Relaxed crystal structures

CoGe7 (P4/mmm), relaxed in r2SCAN:
{"group": "P4/mmm", "cell": {"a": 7.279, "c": 2.683}, "sites": [["Co", "1a", 0, 0, 0], ["Ge", "1d", 0.5, 0.5, 0.5], ["Ge", "2e", 0, 0.5, 0.5], ["Ge", "4k", 0.2051, 0.2051, 0.5]]}

CoGe7 (R-3m), relaxed in r2SCAN:
{"group": "R-3m", "cell": {"a": 4.001, "c": 67.471}, "sites": [["Co", "6c", 0, 0, 0.6916], ["Ge", "6c", 0, 0, 0.3448], ["Ge", "6c", 0, 0, 0.0331], ["Ge", "6c", 0, 0, 0.7281], ["Ge", "6c", 0, 0, 0.4087], ["Ge", "6c", 0, 0, 0.4451], ["Ge", "6c", 0, 0, 0.1241], ["Ge", "6c", 0, 0, 0.1606]]}

CoGe7 (P-3m1), relaxed in r2SCAN:
{"group": "P-3m1", "cell": {"a": 4.006, "c": 22.618}, "sites": [["Co", "2d", "2/3", "1/3", 0.0754], ["Ge", "2d", "1/3", "2/3", 0.034], ["Ge", "2c", 0, 0, 0.0967], ["Ge", "2d", "2/3", "1/3", 0.1848], ["Ge", "2c", 0, 0, 0.228], ["Ge", "2c", 0, 0, 0.3367], ["Ge", "2d", "1/3", "2/3", 0.373], ["Ge", "2d", "1/3", "2/3", 0.4818]]}

CoGe7 (R-3m), relaxed in r2SCAN:
{"group": "R-3m", "cell": {"a": 3.996, "c": 70.495}, "sites": [["Co", "6c", 0, 0, 0.687], ["Ge", "6c", 0, 0, 0.3465], ["Ge", "6c", 0, 0, 0.0328], ["Ge", "6c", 0, 0, 0.0678], ["Ge", "6c", 0, 0, 0.4127], ["Ge", "6c", 0, 0, 0.4476], ["Ge", "6c", 0, 0, 0.7926], ["Ge", "6c", 0, 0, 0.8275]]}

CoGe7 (P-3m1), relaxed in r2SCAN:
{"group": "P-3m1", "cell": {"a": 3.991, "c": 114.036}, "sites": [["Co", "2d", "2/3", "1/3", 0.0141], ["Co", "2c", 0, 0, 0.0423], ["Co", "2d", "1/3", "2/3", 0.0703], ["Co", "2d", "2/3", "1/3", 0.0989], ["Co", "2c", 0, 0, 0.1285], ["Ge", "2d", "1/3", "2/3", 0.0071], ["Ge", "2c", 0, 0, 0.021], ["Ge", "2d", "2/3", "1/3", 0.0353], ["Ge", "2d", "1/3", "2/3", 0.0491], ["Ge", "2c", 0, 0, 0.0635], ["Ge", "2d", "2/3", "1/3", 0.0775], ["Ge", "2d", "1/3", "2/3", 0.0915], ["Ge", "2c", 0, 0, 0.1056], ["Ge", "2d", "2/3", "1/3", 0.1196], ["Ge", "2d", "1/3", "2/3", 0.1324], ["Ge", "2c", 0, 0, 0.1498], ["Ge", "2d", "2/3", "1/3", 0.1581], ["Ge", "2d", "2/3", "1/3", 0.1796], ["Ge", "2d", "1/3", "2/3", 0.1869], ["Ge", "2d", "1/3", "2/3", 0.2084], ["Ge", "2c", 0, 0, 0.2157], ["Ge", "2c", 0, 0, 0.2372], ["Ge", "2d", "2/3", "1/3", 0.2445], ["Ge", "2d", "2/3", "1/3", 0.266], ["Ge", "2d", "1/3", "2/3", 0.2732], ["Ge", "2d", "1/3", "2/3", 0.2948], ["Ge", "2c", 0, 0, 0.302], ["Ge", "2c", 0, 0, 0.3236], ["Ge", "2d", "2/3", "1/3", 0.3308], ["Ge", "2d", "2/3", "1/3", 0.3523], ["Ge", "2d", "1/3", "2/3", 0.3596], ["Ge", "2d", "1/3", "2/3", 0.3811], ["Ge", "2c", 0, 0, 0.3883], ["Ge", "2c", 0, 0, 0.4099], ["Ge", "2d", "2/3", "1/3", 0.4171], ["Ge", "2d", "2/3", "1/3", 0.4388], ["Ge", "2c", 0, 0, 0.4461], ["Ge", "2c", 0, 0, 0.4676], ["Ge", "2d", "1/3", "2/3", 0.4748], ["Ge", "2d", "1/3", "2/3", 0.4964]]}

CoGe7 (P-1), relaxed in r2SCAN:
{"group": "P-1", "cell": {"a": 5.571, "b": 5.712, "c": 41.012, "alpha": 88.23, "beta": 88.88, "gamma": 90.01}, "sites": [["Co", "2i", 0.0016, 0.1895, 0.0176], ["Co", "2i", 0.4965, 0.2963, 0.0192], ["Co", "2i", 0.9933, 0.7753, 0.0615], ["Co", "2i", 0.4855, 0.7193, 0.0669], ["Ge", "2i", 0.2112, 0.5812, 0.0215], ["Ge", "2i", 0.6852, 0.9213, 0.022], ["Ge", "2i", 0.7851, 0.4352, 0.0524], ["Ge", "2i", 0.2695, 0.0965, 0.062], ["Ge", "2i", 0.1805, 0.4689, 0.0961], ["Ge", "2i", 0.7568, 0.9182, 0.1022], ["Ge", "2i", 0.4405, 0.7002, 0.1339], ["Ge", "2i", 0.9247, 0.2291, 0.1353], ["Ge", "2i", 0.666, 0.4476, 0.1714], ["Ge", "2i", 0.1766, 0.9518, 0.1674], ["Ge", "2i", 0.9221, 0.6953, 0.2037], ["Ge", "2i", 0.4132, 0.1844, 0.2049], ["Ge", "2i", 0.1612, 0.4335, 0.239], ["Ge", "2i", 0.6655, 0.9317, 0.2392], ["Ge", "2i", 0.4094, 0.6733, 0.2738], ["Ge", "2i", 0.9061, 0.1772, 0.274], ["Ge", "2i", 0.6519, 0.4172, 0.309], ["Ge", "2i", 0.1535, 0.9177, 0.3084], ["Ge", "2i", 0.8983, 0.6605, 0.3434], ["Ge", "2i", 0.3968, 0.1589, 0.3436], ["Ge", "2i", 0.1423, 0.4021, 0.3783], ["Ge", "2i", 0.6429, 0.9019, 0.3783], ["Ge", "2i", 0.3878, 0.644, 0.413], ["Ge", "2i", 0.8872, 0.1446, 0.4131], ["Ge", "2i", 0.6324, 0.3866, 0.4479], ["Ge", "2i", 0.1327, 0.8866, 0.4478], ["Ge", "2i", 0.8776, 0.629, 0.4826], ["Ge", "2i", 0.3773, 0.1287, 0.4826]]}

CoGe7 (Pmn21), relaxed in r2SCAN:
{"group": "Pmn2_1", "cell": {"a": 3.992, "b": 84.151, "c": 6.945}, "sites": [["Co", "2a", 0, 0.0086, 0], ["Co", "2a", 0, 0.0135, 0.3507], ["Co", "2a", 0, 0.0288, 0.6806], ["Co", "2a", 0, 0.0431, 0.3575], ["Co", "2a", 0, 0.9558, 0.2993], ["Co", "2a", 0, 0.9698, 0.6491], ["Co", "2a", 0, 0.9852, 0.3133], ["Ge", "2a", 0, 0.0373, 0.0065], ["Ge", "2a", 0, 0.0574, 0.6469], ["Ge", "2a", 0, 0.0863, 0.6824], ["Ge", "2a", 0, 0.0949, 0.0188], ["Ge", "2a", 0, 0.1243, 0.0162], ["Ge", "2a", 0, 0.1346, 0.3472], ["Ge", "2a", 0, 0.1638, 0.3474], ["Ge", "2a", 0, 0.1734, 0.6814], ["Ge", "2a", 0, 0.2026, 0.6812], ["Ge", "2a", 0, 0.2125, 0.0136], ["Ge", "2a", 0, 0.2417, 0.0136], ["Ge", "2a", 0, 0.2514, 0.3468], ["Ge", "2a", 0, 0.2806, 0.3467], ["Ge", "2a", 0, 0.2904, 0.6795], ["Ge", "2a", 0, 0.3196, 0.6794], ["Ge", "2a", 0, 0.3294, 0.0124], ["Ge", "2a", 0, 0.3586, 0.0123], ["Ge", "2a", 0, 0.3684, 0.3452], ["Ge", "2a", 0, 0.3976, 0.3451], ["Ge", "2a", 0, 0.4073, 0.678], ["Ge", "2a", 0, 0.4365, 0.6779], ["Ge", "2a", 0, 0.4463, 0.0108], ["Ge", "2a", 0, 0.4755, 0.0108], ["Ge", "2a", 0, 0.4853, 0.3437], ["Ge", "2a", 0, 0.5147, 0.3437], ["Ge", "2a", 0, 0.5245, 0.0108], ["Ge", "2a", 0, 0.5537, 0.0108], ["Ge", "2a", 0, 0.5635, 0.6779], ["Ge", "2a", 0, 0.5927, 0.678], ["Ge", "2a", 0, 0.6024, 0.3451], ["Ge", "2a", 0, 0.6316, 0.3452], ["Ge", "2a", 0, 0.6414, 0.0123], ["Ge", "2a", 0, 0.6706, 0.0123], ["Ge", "2a", 0, 0.6804, 0.6795], ["Ge", "2a", 0, 0.7096, 0.6796], ["Ge", "2a", 0, 0.7194, 0.3466], ["Ge", "2a", 0, 0.7485, 0.3466], ["Ge", "2a", 0, 0.7584, 0.014], ["Ge", "2a", 0, 0.7876, 0.0141], ["Ge", "2a", 0, 0.7973, 0.6808], ["Ge", "2a", 0, 0.8264, 0.6808], ["Ge", "2a", 0, 0.8364, 0.349], ["Ge", "2a", 0, 0.8657, 0.3497], ["Ge", "2a", 0, 0.8749, 0.0149], ["Ge", "2a", 0, 0.904, 0.0135], ["Ge", "2a", 0, 0.9149, 0.6837], ["Ge", "2a", 0, 0.9432, 0.7778], ["Ge", "2a", 0, 0.9737, 0.9852], ["Ge", "2a", 0, 0.9993, 0.6712]]}

CoGe7 (P-43m), relaxed in r2SCAN:
{"group": "P-43m", "cell": {"a": 5.602}, "sites": [["Co", "1a", 0, 0, 0], ["Ge", "3c", 0, 0.5, 0.5], ["Ge", "4e", 0.2425, 0.2425, 0.2425]]}

CoGe7 (R-3m), relaxed in r2SCAN:
{"group": "R-3m", "cell": {"a": 3.984, "c": 205.6}, "sites": [["Co", "6c", 0, 0, 0.0237], ["Co", "6c", 0, 0, 0.3255], ["Co", "6c", 0, 0, 0.3735], ["Ge", "6c", 0, 0, 0.0117], ["Ge", "6c", 0, 0, 0.0352], ["Ge", "6c", 0, 0, 0.0566], ["Ge", "6c", 0, 0, 0.0685], ["Ge", "6c", 0, 0, 0.1045], ["Ge", "6c", 0, 0, 0.1165], ["Ge", "6c", 0, 0, 0.1367], ["Ge", "6c", 0, 0, 0.1486], ["Ge", "6c", 0, 0, 0.1687], ["Ge", "6c", 0, 0, 0.1807], ["Ge", "6c", 0, 0, 0.2488], ["Ge", "6c", 0, 0, 0.2608], ["Ge", "6c", 0, 0, 0.2911], ["Ge", "6c", 0, 0, 0.3138], ["Ge", "6c", 0, 0, 0.3373], ["Ge", "6c", 0, 0, 0.3607], ["Ge", "6c", 0, 0, 0.3853], ["Ge", "6c", 0, 0, 0.4219], ["Ge", "6c", 0, 0, 0.4338], ["Ge", "6c", 0, 0, 0.4539], ["Ge", "6c", 0, 0, 0.4659]]}
